Relaxed structures from a DFT study of S on Si's site at the triple Shockley stacking fault (5,3) on (0001) in SiC (P63mc); 4H polytype

They can include metastable forms, forms that only their symmetry keeps from distorting, and reference structures, such as a clean host or a free molecule. Many lattices were held, and may come from another functional. Learned potentials proposed many of the starting structures, and made any amorphous part.

A periodic cell with the fault and a point defect at one site (144 C, 1 S and 143 Si atoms), relaxed in r2SCAN:
288
Lattice="9.2277 -5.3276 0 0 10.6552 0 -1.538 -0.8879 30.1988" pbc="T T T"
Si 7.688 -2.666 0.008
Si 3.074 -0.002 0.008
Si 6.15 -0.002 0.007
Si 9.226 -0.002 0.008
Si 1.536 2.662 0.008
Si 4.612 2.662 0.007
Si 7.688 2.662 0.008
Si 3.074 5.326 0.007
Si 6.15 5.326 0.008
Si 9.226 5.326 0.008
Si 1.536 7.99 0.008
Si 4.612 7.99 0.008
C 4.608 -2.668 1.9
C 7.684 -2.668 1.9
C -0.005 -0.004 1.9
C 3.071 -0.004 1.9
C 6.146 -0.004 1.9
C 1.533 2.66 1.9
C 4.609 2.66 1.9
C 7.685 2.66 1.9
C -0.005 5.323 1.9
C 3.07 5.324 1.9
C 6.146 5.324 1.9
C 1.533 7.987 1.9
Si 6.146 -3.556 2.525
Si 1.532 -0.892 2.525
Si 4.608 -0.892 2.526
Si 7.684 -0.892 2.525
Si -0.006 1.772 2.525
Si 3.07 1.772 2.525
Si 6.146 1.771 2.525
Si 1.532 4.435 2.526
Si 4.608 4.436 2.525
Si 7.684 4.435 2.525
Si -0.006 7.099 2.525
Si 3.07 7.099 2.525
C 6.142 -3.558 4.411
C 1.529 -0.895 4.411
C 4.604 -0.895 4.411
C 7.68 -0.894 4.411
C -0.009 1.77 4.411
C 3.067 1.769 4.411
C 6.142 1.769 4.41
C 1.528 4.433 4.411
C 4.604 4.433 4.41
C 7.68 4.433 4.411
C -0.009 7.096 4.411
C 3.067 7.097 4.411
Si 7.68 -4.446 5.043
Si 3.066 -1.784 5.044
Si 6.142 -1.783 5.044
Si 1.528 0.881 5.043
Si 4.604 0.881 5.043
Si 7.68 0.881 5.044
Si -0.01 3.545 5.044
Si 3.066 3.545 5.043
Si 6.141 3.544 5.042
Si 1.528 6.208 5.044
Si 4.604 6.209 5.043
Si -0.01 8.872 5.042
C 7.676 -4.449 6.934
C 3.063 -1.786 6.937
C 6.138 -1.784 6.936
C 1.525 0.879 6.935
C 4.6 0.878 6.935
C 7.676 0.879 6.936
C -0.014 3.543 6.937
C 3.062 3.543 6.936
C 6.136 3.542 6.933
C 1.525 6.206 6.936
C 4.601 6.207 6.936
C -0.014 8.87 6.933
Si 6.139 -3.561 7.561
Si 1.524 -0.898 7.56
Si 4.6 -0.897 7.563
Si 7.675 -0.896 7.563
Si -0.014 1.766 7.561
Si 3.062 1.767 7.561
Si 6.138 1.767 7.56
Si 1.524 4.43 7.563
Si 4.6 4.43 7.56
Si 7.674 4.429 7.557
Si -0.013 7.095 7.561
Si 3.063 7.093 7.563
C 6.137 -3.561 9.447
C 1.521 -0.899 9.445
C -0.017 1.765 9.445
C 3.06 1.765 9.447
C 6.135 1.765 9.448
C 4.598 4.429 9.448
C 7.669 4.427 9.438
C -0.015 7.093 9.447
C 4.597 -0.898 9.45
C 7.672 -0.896 9.452
C 1.522 4.428 9.45
C 3.061 7.091 9.452
Si 4.599 -2.674 10.077
Si 7.675 -2.674 10.077
Si -0.022 -0.014 10.07
Si 3.054 -0.011 10.076
Si 6.133 -0.008 10.079
Si 1.52 2.649 10.076
Si 4.598 2.653 10.071
Si 7.674 2.654 10.073
Si -0.015 5.318 10.077
Si 3.061 5.314 10.079
Si 6.137 5.318 10.073
Si 1.522 7.982 10.077
C -0.026 -0.015 11.941
C 4.599 -2.673 11.964
C 7.674 -2.67 11.964
C 3.051 -0.009 11.962
C 6.131 -0.003 11.977
C 1.519 2.646 11.962
C 4.599 2.655 11.967
C 7.675 2.652 11.959
C -0.015 5.318 11.964
C 3.063 5.31 11.977
C 6.135 5.32 11.959
C 1.525 7.98 11.964
Si 7.677 -4.451 12.589
Si 3.06 -1.781 12.591
Si 6.136 -1.783 12.591
Si 1.506 0.869 12.619
Si 4.577 0.879 12.567
Si 7.679 0.883 12.593
Si -0.012 3.54 12.591
Si 3.051 3.523 12.567
Si 6.148 3.549 12.587
Si 1.524 6.204 12.59
Si 4.604 6.208 12.593
Si -0.016 8.873 12.589
C 1.441 0.832 14.437
C 7.662 -4.433 14.477
C 3.06 -1.781 14.478
C 6.138 -1.761 14.478
C 4.654 0.892 14.483
C 7.698 0.88 14.48
C -0.012 3.54 14.477
C 3.1 3.584 14.482
C 6.165 3.559 14.47
C 1.544 6.196 14.478
C 4.611 6.226 14.48
C -0.009 8.852 14.477
Si 6.145 -3.544 15.101
Si 1.518 -0.863 15.079
Si 4.586 -0.911 15.108
Si 7.685 -0.891 15.103
Si 0.012 1.746 15.079
Si 6.191 1.801 15.121
Si 1.504 4.426 15.108
Si 7.7 4.446 15.094
Si 4.655 4.46 15.12
Si 0.003 7.094 15.102
Si 3.071 7.101 15.103
S 3.513 2.028 15.282
C 6.154 -3.542 16.99
C 1.537 -0.889 16.98
C 4.615 -0.881 16.987
C 7.693 -0.887 16.99
C -0.002 1.776 16.98
C 3.109 1.796 17.019
C 6.176 1.778 17.002
C 1.544 4.437 16.987
C 7.696 4.444 16.988
C 4.627 4.46 17.002
C 0.01 7.101 16.991
C 3.079 7.106 16.99
Si 4.617 -2.663 17.621
Si 7.695 -2.661 17.615
Si 0.007 0.004 17.614
Si 3.067 -0.023 17.606
Si 6.163 0.004 17.624
Si 1.513 2.668 17.606
Si 4.664 2.693 17.634
Si 7.709 2.669 17.626
Si 0.001 5.33 17.62
Si 3.085 5.335 17.624
Si 6.166 5.342 17.626
Si 1.543 7.995 17.615
C 4.621 -2.657 19.512
C 7.699 -2.658 19.511
C 0.007 0.005 19.51
C 3.084 0.014 19.498
C 6.159 0.005 19.515
C 1.553 2.665 19.498
C 4.634 2.675 19.523
C 7.702 2.67 19.517
C 0.008 5.331 19.512
C 3.084 5.332 19.514
C 6.163 5.336 19.517
C 1.547 7.998 19.511
Si 6.161 -3.544 20.139
Si 1.543 -0.881 20.133
Si 4.622 -0.881 20.134
Si 7.698 -0.884 20.138
Si 0.008 1.778 20.133
Si 3.091 1.785 20.135
Si 6.165 1.781 20.144
Si 1.547 4.444 20.134
Si 4.625 4.449 20.144
Si 7.699 4.446 20.14
Si 0.011 7.109 20.139
Si 3.082 7.109 20.138
C 6.158 -3.546 22.025
C 1.546 -0.882 22.02
C 4.618 -0.882 22.021
C 7.696 -0.884 22.024
C 0.008 1.781 22.02
C 3.083 1.781 22.021
C 6.161 1.78 22.029
C 1.544 4.441 22.021
C 4.621 4.447 22.028
C 7.697 4.444 22.026
C 0.008 7.107 22.025
C 3.082 7.108 22.024
Si 1.545 0.892 22.649
Si 7.696 -4.435 22.65
Si 3.081 -1.772 22.65
Si 6.157 -1.771 22.651
Si 4.621 0.892 22.651
Si 7.698 0.891 22.653
Si 0.006 3.555 22.65
Si 3.083 3.556 22.651
Si 6.159 3.557 22.653
Si 1.545 6.218 22.65
Si 4.62 6.222 22.653
Si 0.007 8.884 22.65
C 7.695 -4.436 24.537
C 3.08 -1.773 24.537
C 6.155 -1.772 24.537
C 1.543 0.891 24.536
C 4.618 0.891 24.537
C 7.695 0.891 24.539
C 0.005 3.554 24.537
C 3.08 3.554 24.537
C 6.157 3.555 24.539
C 1.543 6.217 24.537
C 4.619 6.22 24.539
C 0.005 8.883 24.537
Si 4.618 -2.66 25.17
Si 7.694 -2.66 25.169
Si 0.004 0.003 25.169
Si 3.08 0.003 25.169
Si 6.156 0.003 25.17
Si 1.542 2.666 25.169
Si 4.618 2.667 25.17
Si 7.694 2.667 25.17
Si 0.004 5.33 25.17
Si 3.08 5.33 25.17
Si 6.156 5.331 25.17
Si 1.542 7.994 25.169
C 4.615 -2.662 27.063
C 7.691 -2.663 27.062
C 0.002 0.001 27.062
C 3.077 0.001 27.062
C 6.153 0.001 27.062
C 1.539 2.665 27.062
C 4.615 2.665 27.062
C 7.692 2.665 27.062
C 0.002 5.328 27.063
C 3.077 5.328 27.062
C 6.154 5.329 27.063
C 1.539 7.992 27.062
Si 7.691 -4.439 27.688
Si 3.077 -1.775 27.688
Si 6.153 -1.775 27.688
Si 1.539 0.889 27.688
Si 4.615 0.889 27.688
Si 7.691 0.889 27.688
Si 0.001 3.552 27.688
Si 3.077 3.552 27.688
Si 6.153 3.552 27.688
Si 1.539 6.216 27.688
Si 4.615 6.216 27.688
Si 0.001 8.88 27.688
C 7.688 -4.441 29.574
C 3.074 -1.777 29.574
C 6.15 -1.777 29.574
C 1.536 0.887 29.574
C 4.612 0.887 29.574
C 7.688 0.887 29.574
C -0.001 3.55 29.574
C 3.074 3.55 29.574
C 6.15 3.55 29.574
C 1.536 6.214 29.574
C 4.612 6.214 29.574
C -0.002 8.878 29.574

A periodic cell with the fault and a point defect at one site (144 C, 1 S and 143 Si atoms), relaxed in r2SCAN:
288
Lattice="9.2277 -5.3276 0 0 10.6552 0 -1.538 -0.8879 30.1988" pbc="T T T"
Si 4.616 -2.662 0.009
Si 7.692 -2.663 0.009
Si 0.002 0.001 0.009
Si 3.078 0.001 0.009
Si 6.154 0.001 0.009
Si 1.54 2.665 0.009
Si 4.616 2.665 0.009
Si 7.692 2.665 0.009
Si 0.002 5.329 0.009
Si 3.078 5.329 0.009
Si 6.154 5.329 0.009
Si 1.54 7.993 0.009
C 4.619 -2.663 1.901
C 7.695 -2.663 1.901
C 0.006 0 1.901
C 3.081 0 1.901
C 6.157 0 1.902
C 1.543 2.664 1.901
C 4.619 2.664 1.902
C 7.695 2.664 1.902
C 0.006 5.328 1.901
C 3.082 5.328 1.901
C 6.157 5.328 1.902
C 1.544 7.992 1.901
Si 6.158 -3.552 2.527
Si 1.544 -0.888 2.527
Si 4.619 -0.888 2.527
Si 7.696 -0.888 2.527
Si 0.006 1.776 2.527
Si 3.082 1.776 2.527
Si 6.158 1.776 2.527
Si 1.544 4.44 2.527
Si 4.62 4.44 2.527
Si 7.696 4.44 2.527
Si 0.006 7.104 2.527
Si 3.082 7.104 2.527
C 6.16 -3.554 4.413
C 1.546 -0.89 4.413
C 4.621 -0.89 4.413
C 7.698 -0.89 4.412
C 0.008 1.774 4.412
C 3.084 1.774 4.413
C 6.16 1.775 4.413
C 1.546 4.438 4.412
C 4.622 4.438 4.413
C 7.698 4.438 4.413
C 0.008 7.102 4.413
C 3.084 7.102 4.413
Si 7.698 -4.442 5.045
Si 3.084 -1.778 5.046
Si 6.16 -1.778 5.045
Si 1.546 0.886 5.045
Si 4.622 0.886 5.045
Si 7.698 0.886 5.044
Si 0.009 3.549 5.044
Si 3.085 3.55 5.045
Si 6.16 3.55 5.046
Si 1.546 6.213 5.045
Si 4.622 6.213 5.046
Si 0.008 8.878 5.046
C 7.7 -4.444 6.938
C 3.086 -1.781 6.939
C 6.163 -1.781 6.935
C 1.549 0.883 6.937
C 4.625 0.883 6.937
C 7.701 0.884 6.935
C 0.012 3.546 6.934
C 3.087 3.547 6.937
C 6.163 3.548 6.939
C 1.548 6.211 6.938
C 4.624 6.211 6.938
C 0.011 8.876 6.938
Si 6.162 -3.556 7.563
Si 1.549 -0.892 7.565
Si 4.625 -0.893 7.562
Si 7.703 -0.894 7.559
Si 0.011 1.771 7.562
Si 3.087 1.771 7.562
Si 6.164 1.771 7.562
Si 1.549 4.435 7.562
Si 4.625 4.435 7.564
Si 7.701 4.436 7.565
Si 0.01 7.099 7.563
Si 3.086 7.098 7.565
C 6.164 -3.558 9.449
C 4.628 -0.895 9.447
C 7.707 -0.896 9.44
C 0.014 1.77 9.45
C 3.089 1.77 9.449
C 6.167 1.769 9.446
C 1.551 4.433 9.45
C 0.012 7.098 9.449
C 1.552 -0.893 9.452
C 4.626 4.432 9.452
C 7.704 4.436 9.454
C 3.088 7.095 9.454
Si 4.627 -2.669 10.078
Si 7.702 -2.669 10.074
Si 0.015 -0.003 10.08
Si 3.095 -0.006 10.077
Si 6.171 -0.009 10.072
Si 1.552 2.657 10.072
Si 4.63 2.653 10.077
Si 7.702 2.658 10.078
Si 0.012 5.322 10.074
Si 3.088 5.318 10.08
Si 6.164 5.323 10.079
Si 1.55 7.985 10.079
C 6.175 -0.012 11.942
C 4.625 -2.672 11.966
C 7.702 -2.672 11.96
C 0.017 0 11.978
C 3.098 -0.006 11.963
C 4.631 2.649 11.963
C 1.55 2.658 11.968
C 7.703 2.66 11.966
C 0.014 5.323 11.96
C 3.085 5.314 11.978
C 6.164 5.321 11.965
C 1.55 7.986 11.965
Si 7.698 -4.441 12.595
Si 3.089 -1.779 12.593
Si 6.165 -1.779 12.591
Si 1.572 0.882 12.567
Si 4.644 0.872 12.621
Si 7.7 0.879 12.591
Si 3.099 3.527 12.568
Si 6.162 3.543 12.593
Si 0.002 3.552 12.588
Si 1.544 6.211 12.595
Si 4.625 6.207 12.592
Si 0.013 8.875 12.592
C 4.709 0.834 14.439
C 7.681 -4.446 14.482
C 3.091 -1.779 14.479
C 6.159 -1.802 14.478
C 1.497 0.894 14.483
C 7.717 0.896 14.478
C 6.163 3.541 14.479
C -0.014 3.56 14.471
C 3.05 3.586 14.483
C 1.539 6.228 14.482
C 4.607 6.197 14.479
C 0.013 8.896 14.479
Si 6.147 -3.56 15.103
Si 1.566 -0.91 15.109
Si 4.632 -0.862 15.081
Si 7.679 -0.881 15.096
Si 6.14 1.748 15.082
Si -0.04 1.803 15.122
Si 4.647 4.428 15.109
Si 7.693 4.438 15.105
Si 1.495 4.462 15.122
Si 0.005 7.113 15.103
Si 3.08 7.102 15.105
S 2.638 2.029 15.282
C 6.142 -3.554 16.992
C 1.536 -0.881 16.988
C 4.615 -0.889 16.982
C 7.683 -0.884 16.99
C -0.025 1.778 17.003
C 3.042 1.795 17.02
C 6.153 1.776 16.982
C 4.607 4.438 16.988
C 7.686 4.442 16.992
C 1.524 4.46 17.003
C -0.003 7.113 16.992
C 3.073 7.106 16.992
Si 4.609 -2.661 17.617
Si 7.67 -2.658 17.628
Si -0.011 0.005 17.625
Si 3.084 -0.023 17.608
Si 6.144 0.005 17.616
Si 1.487 2.693 17.636
Si 4.638 2.668 17.608
Si 7.685 2.667 17.617
Si -0.014 5.342 17.628
Si 3.066 5.335 17.626
Si 6.15 5.33 17.623
Si 1.534 7.992 17.623
C 4.604 -2.658 19.513
C 7.676 -2.658 19.519
C -0.009 0.005 19.516
C 3.066 0.014 19.5
C 6.144 0.004 19.512
C 1.517 2.676 19.524
C 4.597 2.664 19.5
C 7.679 2.669 19.513
C -0.012 5.336 19.519
C 3.067 5.332 19.516
C 6.142 5.331 19.514
C 1.53 7.998 19.514
Si 6.14 -3.547 20.141
Si 1.529 -0.882 20.136
Si 4.607 -0.881 20.134
Si 7.679 -0.882 20.142
Si -0.015 1.781 20.146
Si 3.059 1.785 20.136
Si 6.142 1.778 20.134
Si 1.525 4.449 20.146
Si 4.603 4.444 20.136
Si 7.681 4.443 20.14
Si -0.01 7.111 20.141
Si 3.068 7.109 20.14
C 6.142 -3.548 22.027
C 1.532 -0.882 22.023
C 4.604 -0.882 22.022
C 7.68 -0.883 22.028
C -0.011 1.78 22.03
C 3.066 1.781 22.022
C 6.141 1.781 22.022
C 1.529 4.446 22.03
C 4.605 4.441 22.023
C 7.681 4.444 22.026
C -0.008 7.109 22.027
C 3.067 7.108 22.026
Si 7.68 -4.436 22.655
Si 3.068 -1.772 22.652
Si 6.143 -1.772 22.652
Si 1.529 0.893 22.653
Si 4.605 0.893 22.651
Si 7.681 0.893 22.652
Si -0.009 3.557 22.655
Si 3.067 3.556 22.653
Si 6.144 3.555 22.652
Si 1.53 6.221 22.655
Si 4.605 6.218 22.652
Si -0.007 8.884 22.652
C 7.683 -4.437 24.541
C 3.071 -1.772 24.539
C 6.145 -1.772 24.539
C 1.533 0.891 24.539
C 4.608 0.891 24.538
C 7.684 0.892 24.539
C -0.006 3.555 24.541
C 3.07 3.555 24.539
C 6.146 3.555 24.539
C 1.532 6.22 24.541
C 4.608 6.218 24.539
C -0.005 8.883 24.539
Si 4.609 -2.661 25.171
Si 7.684 -2.66 25.172
Si -0.005 0.003 25.172
Si 3.071 0.003 25.171
Si 6.146 0.003 25.171
Si 1.533 2.667 25.172
Si 4.609 2.667 25.171
Si 7.685 2.667 25.171
Si -0.005 5.331 25.172
Si 3.071 5.33 25.172
Si 6.146 5.33 25.172
Si 1.533 7.995 25.172
C 4.612 -2.662 27.064
C 7.688 -2.661 27.064
C -0.002 0.003 27.064
C 3.074 0.003 27.064
C 6.15 0.003 27.063
C 1.536 2.666 27.064
C 4.612 2.666 27.064
C 7.688 2.667 27.064
C -0.002 5.331 27.064
C 3.074 5.33 27.064
C 6.15 5.33 27.064
C 1.536 7.994 27.064
Si 7.688 -4.437 27.689
Si 3.075 -1.773 27.689
Si 6.15 -1.773 27.689
Si 1.537 0.89 27.689
Si 4.612 0.89 27.689
Si 7.688 0.891 27.689
Si -0.002 3.554 27.689
Si 3.074 3.554 27.69
Si 6.15 3.554 27.689
Si 1.536 6.218 27.689
Si 4.612 6.218 27.69
Si -0.001 8.882 27.69
C 7.691 -4.438 29.576
C 3.077 -1.774 29.576
C 6.153 -1.774 29.575
C 1.539 0.889 29.576
C 4.615 0.889 29.575
C 7.691 0.89 29.575
C 0.002 3.553 29.575
C 3.077 3.553 29.576
C 6.153 3.553 29.575
C 1.539 6.217 29.575
C 4.615 6.217 29.576
C 0.001 8.881 29.576

A periodic cell with the fault and a point defect at one site (144 C, 1 S and 143 Si atoms), relaxed in r2SCAN:
288
Lattice="9.2277 -5.3276 0 0 10.6552 0 -1.538 -0.8879 30.1988" pbc="T T T"
Si 4.613 -2.662 0.008
Si 7.689 -2.662 0.008
Si -0.001 0.001 0.008
Si 3.075 0.002 0.008
Si 6.151 0.002 0.008
Si 1.537 2.665 0.008
Si 4.613 2.665 0.008
Si 7.688 2.665 0.008
Si -0.001 5.329 0.008
Si 3.075 5.329 0.008
Si 6.151 5.329 0.008
Si 1.537 7.993 0.008
C 4.613 -2.663 1.9
C 7.689 -2.663 1.9
C -0.001 0.001 1.9
C 3.075 0.001 1.9
C 6.151 0.001 1.9
C 1.537 2.665 1.9
C 4.613 2.665 1.9
C 7.689 2.665 1.9
C -0.001 5.329 1.9
C 3.075 5.329 1.9
C 6.151 5.329 1.9
C 1.537 7.992 1.9
Si 6.151 -3.551 2.522
Si 1.537 -0.887 2.522
Si 4.613 -0.887 2.522
Si 7.689 -0.887 2.522
Si -0.001 1.777 2.522
Si 3.075 1.777 2.522
Si 6.151 1.777 2.522
Si 1.537 4.441 2.522
Si 4.613 4.441 2.522
Si 7.689 4.441 2.522
Si -0.001 7.104 2.522
Si 3.075 7.104 2.522
C 6.151 -3.552 4.408
C 1.537 -0.888 4.408
C 4.613 -0.888 4.408
C 7.689 -0.888 4.408
C -0.001 1.776 4.408
C 3.075 1.776 4.408
C 6.151 1.776 4.408
C 1.537 4.44 4.408
C 4.613 4.44 4.408
C 7.689 4.44 4.408
C -0.001 7.104 4.408
C 3.075 7.104 4.408
Si 7.688 -4.44 5.037
Si 3.075 -1.776 5.037
Si 6.151 -1.777 5.037
Si 1.537 0.888 5.037
Si 4.613 0.888 5.037
Si 7.689 0.888 5.037
Si -0.001 3.552 5.037
Si 3.075 3.552 5.037
Si 6.151 3.552 5.037
Si 1.537 6.216 5.038
Si 4.613 6.216 5.037
Si -0.002 8.879 5.037
C 7.687 -4.441 6.93
C 3.075 -1.776 6.928
C 6.152 -1.778 6.93
C 1.536 0.887 6.929
C 4.613 0.887 6.929
C 7.69 0.886 6.93
C 0 3.55 6.928
C 3.075 3.552 6.929
C 6.15 3.551 6.928
C 1.537 6.216 6.93
C 4.612 6.216 6.93
C -0.003 8.878 6.93
Si 6.15 -3.553 7.555
Si 1.536 -0.89 7.55
Si 4.614 -0.89 7.55
Si 7.691 -0.89 7.552
Si -0.002 1.774 7.55
Si 3.075 1.775 7.55
Si 6.152 1.774 7.55
Si 1.537 4.44 7.55
Si 4.613 4.44 7.55
Si 7.687 4.438 7.551
Si -0.001 7.103 7.555
Si 3.075 7.105 7.552
C 6.151 -3.553 9.444
C 1.534 -0.891 9.436
C 4.616 -0.891 9.436
C 7.693 -0.891 9.438
C -0.004 1.773 9.436
C 3.075 1.775 9.438
C 6.154 1.773 9.436
C 1.537 4.442 9.436
C 4.613 4.442 9.436
C 7.685 4.437 9.438
C -0.001 7.102 9.444
C 3.075 7.107 9.438
Si 4.613 -2.665 10.069
Si 7.689 -2.665 10.069
Si -0.006 -0.004 10.058
Si 3.075 -0.007 10.054
Si 6.156 -0.004 10.058
Si 1.532 2.666 10.054
Si 4.619 2.666 10.054
Si 7.689 2.663 10.069
Si -0.001 5.326 10.069
Si 3.075 5.332 10.058
Si 6.151 5.326 10.069
Si 1.537 7.991 10.069
C -0.006 -0.004 11.943
C 3.076 -0.014 11.938
C 6.157 -0.004 11.943
C 1.526 2.669 11.938
C 4.625 2.669 11.938
C 3.075 5.333 11.943
C 4.614 -2.667 11.961
C 7.688 -2.664 11.961
C 7.691 2.664 11.961
C -0.002 5.328 11.961
C 6.153 5.328 11.961
C 1.538 7.989 11.961
Si 1.541 0.889 12.532
Si 4.611 0.889 12.532
Si 3.076 3.547 12.532
Si 7.693 -4.439 12.583
Si 3.076 -1.781 12.581
Si 6.148 -1.775 12.583
Si 7.686 0.889 12.583
Si -0.004 3.553 12.582
Si 6.155 3.553 12.582
Si 1.538 6.211 12.583
Si 4.613 6.211 12.583
Si 0.003 8.881 12.583
C 1.52 0.877 14.431
C 4.631 0.878 14.431
C 3.076 3.572 14.431
C 7.703 -4.438 14.475
C 3.076 -1.775 14.479
C 6.143 -1.765 14.475
C 7.675 0.89 14.475
C 0.001 3.551 14.479
C 6.151 3.551 14.479
C 1.543 6.202 14.475
C 4.608 6.202 14.475
C 0.009 8.89 14.475
S 3.076 1.775 14.568
Si 6.152 -3.552 15.11
Si 1.55 -0.902 15.137
Si 4.602 -0.902 15.137
Si 7.684 -0.885 15.116
Si -0.006 1.793 15.137
Si 6.157 1.793 15.137
Si 1.52 4.436 15.137
Si 4.631 4.436 15.137
Si 7.695 4.443 15.115
Si 0 7.103 15.11
Si 3.075 7.096 15.116
C 6.152 -3.551 16.994
C 1.543 -0.884 17.005
C 4.609 -0.884 17.005
C 7.688 -0.886 16.997
C 0.005 1.779 17.005
C 6.147 1.779 17.005
C 1.538 4.434 17.005
C 4.614 4.434 17.005
C 7.692 4.441 16.997
C 0 7.104 16.994
C 3.076 7.102 16.997
C 3.076 1.776 17.121
Si 4.612 -2.662 17.635
Si 7.692 -2.663 17.635
Si 0.005 0.003 17.635
Si 3.076 0.036 17.643
Si 6.147 0.003 17.635
Si 1.569 2.646 17.643
Si 4.583 2.646 17.644
Si 7.687 2.665 17.635
Si 0 5.326 17.635
Si 3.076 5.323 17.635
Si 6.151 5.326 17.635
Si 1.54 7.994 17.635
C 4.614 -2.666 19.524
C 7.686 -2.662 19.524
C 0.002 0.002 19.525
C 3.075 -0.017 19.544
C 6.149 0.002 19.525
C 1.522 2.673 19.544
C 4.629 2.673 19.544
C 7.693 2.666 19.524
C -0.003 5.331 19.524
C 3.076 5.326 19.525
C 6.154 5.331 19.524
C 1.537 7.989 19.524
Si 6.151 -3.551 20.15
Si 7.687 -0.886 20.149
Si 3.076 1.777 20.136
Si 7.692 4.442 20.149
Si 0 7.104 20.15
Si 3.076 7.102 20.149
Si 1.541 -0.89 20.155
Si 4.61 -0.89 20.155
Si -0.001 1.781 20.155
Si 6.152 1.781 20.155
Si 1.534 4.439 20.155
Si 4.618 4.439 20.155
C 6.151 -3.55 22.036
C 1.534 -0.889 22.04
C 4.616 -0.888 22.041
C 7.69 -0.887 22.036
C -0.004 1.775 22.04
C 3.075 1.777 22.034
C 6.154 1.775 22.04
C 1.537 4.445 22.04
C 4.613 4.445 22.041
C 7.688 4.44 22.035
C -0.001 7.105 22.036
C 3.075 7.106 22.035
Si 7.688 -4.439 22.663
Si 3.075 -1.774 22.661
Si 6.152 -1.775 22.663
Si 1.538 0.89 22.66
Si 4.612 0.89 22.66
Si 7.689 0.888 22.663
Si 0 3.552 22.662
Si 3.075 3.552 22.66
Si 6.15 3.553 22.662
Si 1.537 6.218 22.663
Si 4.612 6.218 22.663
Si -0.002 8.88 22.663
C 7.687 -4.439 24.549
C 3.075 -1.774 24.548
C 6.152 -1.775 24.549
C 1.536 0.889 24.548
C 4.613 0.889 24.548
C 7.689 0.889 24.549
C -0.001 3.553 24.548
C 3.075 3.554 24.548
C 6.15 3.553 24.548
C 1.537 6.218 24.549
C 4.613 6.218 24.549
C -0.002 8.88 24.549
Si 4.613 -2.662 25.178
Si 7.689 -2.663 25.178
Si -0.001 0.002 25.177
Si 3.075 0.002 25.177
Si 6.151 0.002 25.177
Si 1.537 2.665 25.176
Si 4.612 2.665 25.177
Si 7.688 2.665 25.178
Si -0.001 5.329 25.178
Si 3.075 5.329 25.177
Si 6.15 5.329 25.178
Si 1.537 7.994 25.178
C 4.613 -2.662 27.07
C 7.689 -2.662 27.07
C -0.002 0.002 27.069
C 3.074 0.002 27.069
C 6.151 0.002 27.069
C 1.537 2.666 27.069
C 4.613 2.666 27.069
C 7.688 2.665 27.07
C -0.001 5.329 27.07
C 3.075 5.33 27.069
C 6.15 5.329 27.07
C 1.537 7.994 27.07
Si 7.688 -4.438 27.691
Si 3.075 -1.774 27.692
Si 6.151 -1.774 27.692
Si 1.536 0.89 27.691
Si 4.612 0.89 27.691
Si 7.688 0.889 27.692
Si -0.001 3.553 27.692
Si 3.074 3.554 27.691
Si 6.15 3.553 27.692
Si 1.537 6.217 27.692
Si 4.612 6.217 27.692
Si -0.002 8.881 27.691
C 7.689 -4.438 29.578
C 3.075 -1.774 29.578
C 6.151 -1.774 29.578
C 1.537 0.89 29.578
C 4.613 0.889 29.577
C 7.689 0.889 29.578
C -0.001 3.553 29.578
C 3.075 3.553 29.577
C 6.151 3.553 29.578
C 1.537 6.217 29.578
C 4.613 6.217 29.578
C -0.001 8.881 29.578
